Relaxed crystal structures

Zn7Ni8PdO16 (R-3m), relaxed in r2SCAN+U:
{"group": "R-3m", "cell": {"a": 6.002, "c": 29.428}, "sites": [["Zn", "3a", 0, 0, 0], ["Zn", "9d", 0.5, 0, 0.5], ["Zn", "9e", 0.5, 0, 0], ["Ni", "6c", 0, 0, 0.2513], ["Ni", "18h", 0.1661, 0.8339, 0.0828], ["Pd", "3b", 0, 0, 0.5], ["O", "6c", 0, 0, 0.1247], ["O", "6c", 0, 0, 0.3756], ["O", "18h", 0.1607, 0.8393, 0.2111], ["O", "18h", 0.166, 0.834, 0.9582]]}

Zn7Ni8CrO16 (C2/m), relaxed in r2SCAN+U:
{"group": "C2/m", "cell": {"a": 10.447, "b": 5.955, "c": 10.444, "beta": 110.62}, "sites": [["Zn", "2a", 0, 0, 0], ["Zn", "2b", 0, 0.5, 0], ["Zn", "2c", 0, 0, 0.5], ["Zn", "4e", 0.25, 0.25, 0], ["Zn", "4f", 0.25, 0.25, 0.5], ["Ni", "4i", 0.2451, 0, 0.7513], ["Ni", "4i", 0.2521, 0, 0.249], ["Ni", "8j", 0.0042, 0.2512, 0.2492], ["Cr", "2d", 0, 0.5, 0.5], ["O", "4i", 0.1217, 0, 0.8729], ["O", "4i", 0.1283, 0, 0.3731], ["O", "4i", 0.3635, 0, 0.6331], ["O", "4i", 0.377, 0, 0.1271], ["O", "8j", 0.1191, 0.2534, 0.6264], ["O", "8j", 0.1273, 0.2494, 0.1258]]}

Zn7Ni8CrO16 (C2/m), relaxed in HSE06:
{"group": "C2/m", "cell": {"a": 10.45, "b": 5.95, "c": 10.454, "beta": 110.76}, "sites": [["Zn", "2a", 0, 0, 0], ["Zn", "2b", 0, 0.5, 0], ["Zn", "2c", 0, 0, 0.5], ["Zn", "4e", 0.25, 0.25, 0], ["Zn", "4f", 0.25, 0.25, 0.5], ["Ni", "4i", 0.2447, 0, 0.7514], ["Ni", "4i", 0.2527, 0, 0.2491], ["Ni", "8j", 0.0046, 0.2513, 0.2493], ["Cr", "2d", 0, 0.5, 0.5], ["O", "4i", 0.1217, 0, 0.8722], ["O", "4i", 0.1287, 0, 0.3723], ["O", "4i", 0.3622, 0, 0.6348], ["O", "4i", 0.3776, 0, 0.1274], ["O", "8j", 0.1182, 0.254, 0.6267], ["O", "8j", 0.1279, 0.249, 0.1263]]}

CuZn7Ni8O16 (C2/m), relaxed in r2SCAN+U:
{"group": "C2/m", "cell": {"a": 10.429, "b": 5.935, "c": 10.43, "beta": 110.68}, "sites": [["Cu", "2a", 0, 0, 0], ["Zn", "2b", 0, 0.5, 0], ["Zn", "2c", 0, 0, 0.5], ["Zn", "2d", 0, 0.5, 0.5], ["Zn", "4e", 0.25, 0.25, 0], ["Zn", "4f", 0.25, 0.25, 0.5], ["Ni", "4i", 0.247, 0, 0.2499], ["Ni", "4i", 0.2557, 0, 0.7493], ["Ni", "8j", 0.0048, 0.2478, 0.7506], ["O", "4i", 0.1229, 0, 0.3732], ["O", "4i", 0.138, 0, 0.8667], ["O", "4i", 0.3716, 0, 0.1271], ["O", "4i", 0.3774, 0, 0.6288], ["O", "8j", 0.117, 0.243, 0.1243], ["O", "8j", 0.1275, 0.251, 0.626]]}

CuZn7Ni8O16 (C2/m), relaxed in HSE06:
{"group": "C2/m", "cell": {"a": 10.424, "b": 5.937, "c": 10.422, "beta": 110.63}, "sites": [["Cu", "2a", 0, 0, 0], ["Zn", "2b", 0, 0.5, 0], ["Zn", "2c", 0, 0, 0.5], ["Zn", "2d", 0, 0.5, 0.5], ["Zn", "4e", 0.25, 0.25, 0], ["Zn", "4f", 0.25, 0.25, 0.5], ["Ni", "4i", 0.247, 0, 0.2499], ["Ni", "4i", 0.2553, 0, 0.7493], ["Ni", "8j", 0.0046, 0.248, 0.7505], ["O", "4i", 0.1226, 0, 0.3728], ["O", "4i", 0.1371, 0, 0.8663], ["O", "4i", 0.372, 0, 0.1277], ["O", "4i", 0.3775, 0, 0.6292], ["O", "8j", 0.117, 0.242, 0.1242], ["O", "8j", 0.1278, 0.2511, 0.6267]]}

Zn7Ni8TiO16 (R-3m), relaxed in r2SCAN+U:
{"group": "R-3m", "cell": {"a": 6.004, "c": 29.368}, "sites": [["Zn", "3a", 0, 0, 0], ["Zn", "9d", 0.5, 0, 0.5], ["Zn", "9e", 0.5, 0, 0], ["Ni", "6c", 0, 0, 0.2504], ["Ni", "18h", 0.1659, 0.8341, 0.0828], ["Ti", "3b", 0, 0, 0.5], ["O", "6c", 0, 0, 0.1246], ["O", "6c", 0, 0, 0.3757], ["O", "18h", 0.1646, 0.8354, 0.2099], ["O", "18h", 0.1665, 0.8335, 0.9579]]}

Zn7Ni8CoO16 (R-3m), relaxed in r2SCAN+U:
{"group": "R-3m", "cell": {"a": 5.982, "c": 29.245}, "sites": [["Zn", "3a", 0, 0, 0], ["Zn", "9d", 0.5, 0, 0.5], ["Zn", "9e", 0.5, 0, 0], ["Ni", "6c", 0, 0, 0.2499], ["Ni", "18h", 0.1666, 0.8334, 0.0833], ["Co", "3b", 0, 0, 0.5], ["O", "6c", 0, 0, 0.1243], ["O", "6c", 0, 0, 0.3757], ["O", "18h", 0.1664, 0.8336, 0.2089], ["O", "18h", 0.1666, 0.8334, 0.9577]]}

Zn7Ni8VO16 (R-3m), relaxed in r2SCAN+U:
{"group": "R-3m", "cell": {"a": 5.991, "c": 29.297}, "sites": [["Zn", "3a", 0, 0, 0], ["Zn", "9d", 0.5, 0, 0.5], ["Zn", "9e", 0.5, 0, 0], ["Ni", "6c", 0, 0, 0.2502], ["Ni", "18h", 0.1664, 0.8336, 0.0831], ["V", "3b", 0, 0, 0.5], ["O", "6c", 0, 0, 0.1244], ["O", "6c", 0, 0, 0.3756], ["O", "18h", 0.1648, 0.8352, 0.2096], ["O", "18h", 0.1665, 0.8335, 0.9579]]}
